Relaxed crystal structures

La5B2O2N4 (C2/m), relaxed in r2SCAN+rVV10:
{"group": "C2/m", "cell": {"a": 12.467, "b": 3.636, "c": 9.016, "beta": 106.52}, "sites": [["La", "2a", 0, 0, 0], ["La", "4i", 0.313, 0, 0.1891], ["La", "4i", 0.3768, 0, 0.6215], ["B", "4i", 0.0542, 0, 0.5896], ["O", "4i", 0.3459, 0, 0.9212], ["N", "4i", 0.0277, 0, 0.7416], ["N", "4i", 0.1743, 0, 0.5924]]}

La5B2N6 (C2/m), relaxed in r2SCAN+rVV10:
{"group": "C2/m", "cell": {"a": 12.534, "b": 3.683, "c": 9.026, "beta": 105.54}, "sites": [["La", "2a", 0, 0, 0], ["La", "4i", 0.3082, 0, 0.182], ["La", "4i", 0.3751, 0, 0.6263], ["B", "4i", 0.0545, 0, 0.5888], ["N", "4i", 0.3437, 0, 0.9214], ["N", "4i", 0.0258, 0, 0.7367], ["N", "4i", 0.171, 0, 0.5826]]}

La6B2N7 (C2/m), relaxed in r2SCAN+rVV10:
{"group": "C2/m", "cell": {"a": 14.139, "b": 3.653, "c": 9.115, "beta": 95.84}, "sites": [["La", "4i", 0.4448, 0, 0.2156], ["La", "4i", 0.7107, 0, 0.1655], ["La", "4i", 0.1304, 0, 0.4765], ["B", "4i", 0.06, 0, 0.0463], ["N", "4i", 0.0723, 0, 0.2088], ["N", "4i", 0.1424, 0, 0.9584], ["N", "4i", 0.7119, 0, 0.6585], ["N", "2d", 0, 0.5, 0.5]]}

La4Ac2B2N7 (C2/m), relaxed in r2SCAN+rVV10:
{"group": "C2/m", "cell": {"a": 14.346, "b": 3.721, "c": 9.152, "beta": 95.74}, "sites": [["La", "4i", 0.4465, 0, 0.2173], ["Ac", "4i", 0.7106, 0, 0.1688], ["La", "4i", 0.1296, 0, 0.4773], ["B", "4i", 0.0586, 0, 0.0454], ["N", "4i", 0.0709, 0, 0.2084], ["N", "4i", 0.1389, 0, 0.9559], ["N", "4i", 0.7092, 0, 0.6513], ["N", "2d", 0, 0.5, 0.5]]}

La4Ac2B2N7 (C2/m), relaxed in LDA:
{"group": "C2/m", "cell": {"a": 14.155, "b": 3.671, "c": 9.024, "beta": 95.62}, "sites": [["La", "4i", 0.4461, 0, 0.2182], ["Ac", "4i", 0.7101, 0, 0.1694], ["La", "4i", 0.1296, 0, 0.477], ["B", "4i", 0.0589, 0, 0.0454], ["N", "4i", 0.0712, 0, 0.2089], ["N", "4i", 0.139, 0, 0.9546], ["N", "4i", 0.7089, 0, 0.651], ["N", "2d", 0, 0.5, 0.5]]}

La3Ac3B2N7 (Cm), relaxed in r2SCAN+rVV10:
{"group": "Cm", "cell": {"a": 14.395, "b": 3.742, "c": 9.237, "beta": 95.5}, "sites": [["La", "2a", 0.4465, 0, 0.2145], ["La", "2a", 0.5554, 0, 0.7874], ["Ac", "2a", 0.713, 0, 0.1678], ["Ac", "2a", 0.292, 0, 0.8341], ["Ac", "2a", 0.1335, 0, 0.4796], ["La", "2a", 0.8763, 0, 0.5259], ["B", "2a", 0.0601, 0, 0.0449], ["B", "2a", 0.9432, 0, 0.9542], ["N", "2a", 0.071, 0, 0.2058], ["N", "2a", 0.9312, 0, 0.7927], ["N", "2a", 0.1406, 0, 0.9567], ["N", "2a", 0.863, 0, 0.0433], ["N", "2a", 0.7116, 0, 0.6581], ["N", "2a", 0.2934, 0, 0.3419], ["N", "2a", 0.4972, 0, 0.505]]}

La4Y2B2N7 (C2/m), relaxed in r2SCAN+rVV10:
{"group": "C2/m", "cell": {"a": 13.96, "b": 3.585, "c": 8.908, "beta": 96.9}, "sites": [["La", "4i", 0.4474, 0, 0.2239], ["La", "4i", 0.7116, 0, 0.1702], ["Y", "4i", 0.1344, 0, 0.4756], ["B", "4i", 0.0605, 0, 0.0478], ["N", "4i", 0.0758, 0, 0.2155], ["N", "4i", 0.143, 0, 0.9589], ["N", "4i", 0.7108, 0, 0.6388], ["N", "2d", 0, 0.5, 0.5]]}

La4B2N5 (C2/m), relaxed in r2SCAN+rVV10:
{"group": "C2/m", "cell": {"a": 12.616, "b": 3.666, "c": 9.15, "beta": 129.51}, "sites": [["La", "4i", 0.5763, 0, 0.8429], ["La", "4i", 0.8119, 0, 0.3851], ["B", "4i", 0.0884, 0, 0.1099], ["N", "4i", 0.2005, 0, 0.0999], ["N", "4i", 0.1172, 0, 0.2941], ["N", "2d", 0, 0.5, 0.5]]}

LaIr2B2 (Fddd), relaxed in r2SCAN+rVV10:
{"group": "Fddd", "origin": 2, "cell": {"a": 6.116, "b": 9.405, "c": 10.58}, "sites": [["La", "8a", 0.125, 0.125, 0.125], ["Ir", "16g", 0.125, 0.125, 0.4942], ["B", "16f", 0.125, 0.4477, 0.125]]}

La3Ac3B2N7 (Cm), relaxed in r2SCAN+rVV10:
{"group": "Cm", "cell": {"a": 12.747, "b": 3.784, "c": 10.457, "beta": 96.15}, "sites": [["Ac", "2a", 0.659, 0, 0.106], ["La", "2a", 0.3437, 0, 0.8893], ["Ac", "2a", 0.3924, 0, 0.2683], ["Ac", "2a", 0.6094, 0, 0.73], ["La", "2a", 0.1337, 0, 0.4226], ["La", "2a", 0.8665, 0, 0.577], ["B", "2a", 0.97, 0, 0.072], ["B", "2a", 0.0312, 0, 0.9222], ["N", "2a", 0.0355, 0, 0.1985], ["N", "2a", 0.9625, 0, 0.7993], ["N", "2a", 0.8541, 0, 0.064], ["N", "2a", 0.1483, 0, 0.9245], ["N", "2a", 0.7602, 0, 0.3529], ["N", "2a", 0.2447, 0, 0.6468], ["N", "2a", 0.5028, 0, 0.4966]]}
